Relaxed structures from a DFT study of AlH3(N(CH3)3) adsorbed on Al/Ni-terminated NiAl(110) precovered with 22.4 Ni per nm²

They can include metastable forms and reference structures, such as a clean host or a free molecule. Learned potentials proposed many of the starting structures, and made any amorphous part.

A slab (Al33C3H12NNi53), relaxed in rev-vdW-DF2 with the first 32 atoms held:
102
Lattice="9.9787 0 0 -3.3262 9.408 0 0 0 27.5" pbc="T T F"
Ni 0 0 6
Al 2.495 0 6
Ni 4.989 0 6
Al 7.484 0 6
Al -0.832 2.352 6
Ni 1.663 2.352 6
Al 4.158 2.352 6
Ni 6.652 2.352 6
Ni -1.663 4.704 6
Al 0.832 4.704 6
Ni 3.326 4.704 6
Al 5.821 4.704 6
Al -2.495 7.056 6
Ni 0 7.056 6
Al 2.495 7.056 6
Ni 4.989 7.056 6
Al 0.832 1.176 8.037
Ni 3.326 1.176 8.037
Al 5.821 1.176 8.037
Ni 8.316 1.176 8.037
Ni 0 3.528 8.037
Al 2.495 3.528 8.037
Ni 4.989 3.528 8.037
Al 7.484 3.528 8.037
Al -0.832 5.88 8.037
Ni 1.663 5.88 8.037
Al 4.158 5.88 8.037
Ni 6.653 5.88 8.037
Ni -1.663 8.232 8.037
Al 0.832 8.232 8.037
Ni 3.326 8.232 8.037
Al 5.821 8.232 8.037
Ni 0 0.013 9.991
Ni 6.654 2.349 9.999
Al 4.161 2.395 10.021
Al 5.791 4.689 9.999
Al -2.461 7.073 10.009
Al -0.839 9.362 10.023
Al 7.489 0.013 10.055
Al 9.142 2.338 10.061
Ni 1.69 2.4 10.086
Ni -1.615 4.743 10.075
Al 0.855 4.726 10.112
Al 2.474 7.031 10.106
Ni 4.943 7.012 10.07
Ni 1.633 9.36 10.081
Ni 3.327 4.72 10.259
Ni 0.002 7.038 10.258
Ni 3.322 1.173 11.844
Ni 6.648 5.875 11.825
Al 5.834 8.226 11.938
Al 0.855 1.167 11.985
Al 5.796 1.192 11.976
Ni -0.002 3.502 11.999
Al 7.487 3.53 11.96
Ni 5.017 3.566 12.028
Ni -1.675 8.199 12.05
Ni 3.325 8.259 11.985
Ni 8.313 1.155 12.208
Ni 1.683 5.873 12.151
Al 0.815 8.283 12.434
Al 2.535 3.481 12.459
Al -0.933 5.846 12.54
Al 4.264 5.927 12.579
Ni 6.482 2.498 13.869
Ni 6.63 4.775 13.93
Ni 6.728 7.011 13.921
Ni -3.154 9.293 13.867
Ni 2.308 0.699 13.976
Ni 4.348 1.668 13.959
Ni 4.748 8.338 14.031
Ni 6.232 0.262 14.098
Ni 0.43 2.114 14.119
Ni 8.547 3.441 14.065
Ni 0.64 4.369 14.138
Ni 2.697 7.405 14.162
Ni 2.704 5.192 14.338
Ni 0.621 6.596 14.281
Ni 4.575 3.903 14.382
Ni -1.235 7.886 14.46
Ni 8.314 1.19 14.672
Ni 2.485 2.912 14.798
Ni 0.861 8.868 14.777
Ni -1.299 5.542 15.103
Ni 4.719 6.174 15.153
H 5.625 7.586 15.187
Al 6.806 6.241 16.197
H 5.199 5.529 16.541
H -1.816 5.179 16.572
H -1.661 8.811 17.036
H 5.939 9.13 17.027
H 4.853 7.93 17.782
H -0.933 7.409 17.862
N 6.92 7.436 17.852
C -1.749 8.143 17.905
C 5.821 8.44 17.876
H -1.686 8.728 18.838
H 5.863 9.007 18.821
H 7.604 5.796 19.01
H 5.825 6.021 18.992
C 6.794 6.538 19.03
H 6.86 7.128 19.958

A slab (Al33C3H12NNi53), relaxed in rev-vdW-DF2 with the first 32 atoms held:
102
Lattice="9.9787 0 0 -3.3262 9.408 0 0 0 27.5" pbc="T T F"
Ni 0 0 6
Al 2.495 0 6
Ni 4.989 0 6
Al 7.484 0 6
Al -0.832 2.352 6
Ni 1.663 2.352 6
Al 4.158 2.352 6
Ni 6.652 2.352 6
Ni -1.663 4.704 6
Al 0.832 4.704 6
Ni 3.326 4.704 6
Al 5.821 4.704 6
Al -2.495 7.056 6
Ni 0 7.056 6
Al 2.495 7.056 6
Ni 4.989 7.056 6
Al 0.832 1.176 8.037
Ni 3.326 1.176 8.037
Al 5.821 1.176 8.037
Ni 8.316 1.176 8.037
Ni 0 3.528 8.037
Al 2.495 3.528 8.037
Ni 4.989 3.528 8.037
Al 7.484 3.528 8.037
Al -0.832 5.88 8.037
Ni 1.663 5.88 8.037
Al 4.158 5.88 8.037
Ni 6.653 5.88 8.037
Ni -1.663 8.232 8.037
Al 0.832 8.232 8.037
Ni 3.326 8.232 8.037
Al 5.821 8.232 8.037
Ni 9.966 0.017 10.032
Al 4.138 2.338 10.035
Ni 6.636 2.339 10.018
Al 9.126 2.349 10.046
Al 5.812 4.7 9.989
Al 0.852 4.751 10.046
Al -2.482 7.084 10.026
Al -0.839 9.402 10.046
Al 7.479 0.006 10.057
Ni 1.665 2.392 10.056
Ni 3.333 4.722 10.143
Ni -1.624 4.766 10.074
Al 2.469 7.039 10.102
Ni 4.941 7.022 10.097
Ni 1.621 9.348 10.101
Ni -0.01 7.069 10.24
Ni 5.061 3.515 11.924
Ni -0.043 3.625 11.91
Ni 6.617 5.879 11.858
Ni 3.293 1.143 11.993
Al 0.819 1.187 12.023
Al 5.767 1.158 12.02
Al 7.51 3.545 11.995
Ni 3.345 8.241 11.999
Al 5.817 8.229 12.032
Ni -1.698 8.269 12.015
Ni 8.292 1.186 12.12
Ni 1.596 5.861 12.098
Al 2.608 3.508 12.192
Al 4.169 5.856 12.403
Al 0.803 8.216 12.492
Al -0.979 5.866 12.555
Ni 1.042 2.707 13.764
Ni 6.564 2.423 13.859
Ni 6.614 4.696 13.969
Ni 6.728 6.956 13.996
Ni -3.098 9.332 13.954
Ni 6.265 0.113 14.09
Ni 8.743 3.443 14.111
Ni 2.685 7.161 14.055
Ni 4.435 1.509 14.161
Ni 4.511 3.758 14.198
Ni 2.45 4.812 14.217
Ni 4.779 8.219 14.17
Ni -1.16 7.78 14.274
Ni 2.325 0.691 14.354
Ni 0.604 6.251 14.394
Ni 8.374 1.179 14.638
Ni 4.657 5.97 14.723
Ni 0.92 8.62 14.853
Ni -1.522 5.57 15.089
H 5.665 9.203 15.232
H 3.631 0.7 15.432
Ni 2.692 2.788 15.401
Ni 0.554 4.141 15.551
Al 0.444 1.676 15.794
H -0.073 5.659 15.914
H 6.57 8.329 17.124
H -1.672 8.692 17.285
H 8.243 0.629 17.603
N 0.363 0.916 17.711
C -2.664 8.867 17.725
H 2.363 1.458 18.144
C 8.971 1.154 18.237
H 8.752 2.23 18.208
C 1.357 1.633 18.548
H 1.149 2.711 18.52
H -2.686 8.496 18.764
H 8.901 0.785 19.275
H 1.304 1.265 19.587

A slab (Al33C3H12NNi53), relaxed in rev-vdW-DF2 with the first 32 atoms held:
102
Lattice="9.9787 0 0 -3.3262 9.408 0 0 0 27.5" pbc="T T F"
Ni 0 0 6
Al 2.495 0 6
Ni 4.989 0 6
Al 7.484 0 6
Al -0.832 2.352 6
Ni 1.663 2.352 6
Al 4.158 2.352 6
Ni 6.652 2.352 6
Ni -1.663 4.704 6
Al 0.832 4.704 6
Ni 3.326 4.704 6
Al 5.821 4.704 6
Al -2.495 7.056 6
Ni 0 7.056 6
Al 2.495 7.056 6
Ni 4.989 7.056 6
Al 0.832 1.176 8.037
Ni 3.326 1.176 8.037
Al 5.821 1.176 8.037
Ni 8.316 1.176 8.037
Ni 0 3.528 8.037
Al 2.495 3.528 8.037
Ni 4.989 3.528 8.037
Al 7.484 3.528 8.037
Al -0.832 5.88 8.037
Ni 1.663 5.88 8.037
Al 4.158 5.88 8.037
Ni 6.653 5.88 8.037
Ni -1.663 8.232 8.037
Al 0.832 8.232 8.037
Ni 3.326 8.232 8.037
Al 5.821 8.232 8.037
Ni 9.975 0 9.999
Al 4.162 2.39 10.009
Ni 6.664 2.356 9.991
Al 5.78 4.682 10.023
Al -2.456 7.073 10.022
Al -0.837 9.375 9.999
Al 7.494 0.008 10.055
Al 9.135 2.343 10.06
Ni 1.683 2.41 10.075
Ni -1.627 4.745 10.086
Al 0.845 4.734 10.113
Al 2.477 7.029 10.105
Ni 4.954 7.012 10.081
Ni 1.636 9.35 10.07
Ni 3.308 4.701 10.258
Ni 0.015 7.062 10.259
Ni 3.322 1.171 11.825
Ni 6.65 5.875 11.845
Al 5.81 1.187 11.939
Al 0.831 1.179 11.959
Ni -0.026 3.517 11.999
Al 7.466 3.548 11.986
Ni 3.351 8.24 11.986
Al 5.843 8.213 11.976
Ni -1.637 8.271 12.028
Ni 4.961 3.507 12.052
Ni 8.295 1.167 12.205
Ni 1.65 5.898 12.15
Al 4.211 5.882 12.435
Al 2.494 3.422 12.537
Al -0.889 5.902 12.458
Al 0.84 8.349 12.579
Ni 2.29 0.785 13.928
Ni 4.365 1.624 13.922
Ni 6.484 2.476 13.868
Ni -3.133 9.295 13.868
Ni 6.276 0.199 14.031
Ni 6.54 4.761 13.976
Ni 6.774 7.007 13.959
Ni 0.392 2.149 14.062
Ni 8.5 3.462 14.119
Ni 0.577 4.412 14.137
Ni 4.82 8.314 14.098
Ni 2.755 7.362 14.164
Ni 2.684 5.136 14.28
Ni 0.666 6.633 14.337
Ni -1.174 7.966 14.384
Ni 4.519 3.815 14.466
Ni 8.327 1.178 14.67
Ni -1.412 5.665 14.797
Ni 4.746 6.119 14.779
Ni 2.327 2.974 15.099
H 5.275 0.778 15.186
Ni 0.92 8.859 15.154
Al 3.606 1.441 16.196
H 0.157 9.098 16.545
H 2.144 2.357 16.564
H 6.61 1.722 17.006
H 5.405 3.799 17.074
H 5.924 0.244 17.737
C 6.026 1.332 17.852
N 4.678 1.963 17.856
C 4.831 3.442 17.942
H 3.841 3.916 17.921
H 6.544 1.566 18.798
H 5.359 3.703 18.875
H 3.804 0.384 18.97
C 3.907 1.475 19.03
H 2.91 1.936 19.028
H 4.433 1.746 19.96

A slab (Al32Ni53, net moment 3.3 μB), relaxed in rev-vdW-DF2 with the first 32 atoms held:
85
Lattice="9.9787 0 0 -3.3262 9.408 0 0 0 27.5" pbc="T T F"
Ni 0 0 6
Al 2.495 0 6
Ni 4.989 0 6
Al 7.484 0 6
Al -0.832 2.352 6
Ni 1.663 2.352 6
Al 4.158 2.352 6
Ni 6.652 2.352 6
Ni -1.663 4.704 6
Al 0.832 4.704 6
Ni 3.326 4.704 6
Al 5.821 4.704 6
Al -2.495 7.056 6
Ni 0 7.056 6
Al 2.495 7.056 6
Ni 4.989 7.056 6
Al 0.832 1.176 8.037
Ni 3.326 1.176 8.037
Al 5.821 1.176 8.037
Ni 8.316 1.176 8.037
Ni 0 3.528 8.037
Al 2.495 3.528 8.037
Ni 4.989 3.528 8.037
Al 7.484 3.528 8.037
Al -0.832 5.88 8.037
Ni 1.663 5.88 8.037
Al 4.158 5.88 8.037
Ni 6.653 5.88 8.037
Ni -1.663 8.232 8.037
Al 0.832 8.232 8.037
Ni 3.326 8.232 8.037
Al 5.821 8.232 8.037
Ni -0.001 0.001 10.002
Al 4.159 2.384 10.007
Ni 6.653 2.351 10.002
Al 5.791 4.692 10.007
Al -2.465 7.068 10.008
Al -0.833 9.376 10.007
Al 7.494 0.015 10.065
Al 9.137 2.338 10.065
Ni 1.685 2.405 10.086
Ni -1.621 4.743 10.084
Al 0.847 4.727 10.111
Al 2.479 7.034 10.112
Ni 4.946 7.018 10.084
Ni 1.641 9.355 10.086
Ni 3.316 4.711 10.239
Ni 0.009 7.05 10.24
Ni 3.326 1.175 11.84
Ni 6.652 5.88 11.841
Al 0.848 1.168 11.979
Al 5.804 1.184 11.979
Ni -0.017 3.503 12.006
Ni 4.997 3.524 11.996
Al 7.471 3.542 11.978
Ni -1.669 8.237 11.997
Al 5.835 8.218 11.978
Ni 3.345 8.258 12.005
Ni 1.662 5.88 12.136
Ni 8.315 1.176 12.234
Al 2.507 3.469 12.465
Al -0.891 5.872 12.468
Al 4.216 5.888 12.466
Al 0.82 8.29 12.465
Ni 6.466 2.485 13.881
Ni -3.139 9.276 13.881
Ni 2.304 0.719 13.96
Ni 4.348 1.634 13.959
Ni 6.564 4.765 13.961
Ni 6.742 6.996 13.961
Ni 6.247 0.241 14.098
Ni 0.406 2.113 14.097
Ni 8.51 3.44 14.096
Ni 4.796 8.322 14.096
Ni 0.597 4.372 14.167
Ni 2.73 7.39 14.166
Ni 4.528 3.857 14.335
Ni 2.675 5.166 14.313
Ni 0.651 6.595 14.315
Ni -1.201 7.905 14.337
Ni 8.316 1.177 14.699
Ni 2.455 2.897 14.817
Ni -1.413 5.631 14.823
Ni 4.74 6.13 14.822
Ni 0.872 8.864 14.816
